Relaxed crystal structures

CaAl4 (I4/mmm), relaxed in PBEsol:
{"group": "I4/mmm", "cell": {"a": 4.298, "c": 11.207}, "sites": [["Ca", "2a", 0, 0, 0], ["Al", "4d", 0, 0.5, 0.25], ["Al", "4e", 0, 0, 0.387]]}

TcAl4 (Cm), relaxed in r2SCAN:
{"group": "Cm", "cell": {"a": 5.161, "b": 17.47, "c": 5.109, "beta": 100.65}, "sites": [["Tc", "2a", 0, 0, 0], ["Tc", "4b", 0.1556, 0.3625, 0.6648], ["Al", "2a", 0.4937, 0, 0.8475], ["Al", "2a", 0.8391, 0, 0.4849], ["Al", "4b", 0.1654, 0.1193, 0.7749], ["Al", "4b", 0.2955, 0.2326, 0.4084], ["Al", "4b", 0.3168, 0.3739, 0.1876], ["Al", "4b", 0.3352, 0.0764, 0.3082], ["Al", "4b", 0.4668, 0.2479, 0.9272]]}

CrAl4 (Cm), relaxed in r2SCAN:
{"group": "Cm", "cell": {"a": 5.139, "b": 17.324, "c": 5.085, "beta": 100.31}, "sites": [["Cr", "2a", 0, 0, 0], ["Cr", "4b", 0.1564, 0.3643, 0.6659], ["Al", "2a", 0.4963, 0, 0.8535], ["Al", "2a", 0.8424, 0, 0.4861], ["Al", "4b", 0.163, 0.1179, 0.7735], ["Al", "4b", 0.295, 0.2326, 0.4161], ["Al", "4b", 0.3099, 0.3761, 0.1818], ["Al", "4b", 0.332, 0.0765, 0.3079], ["Al", "4b", 0.4682, 0.2474, 0.9277]]}
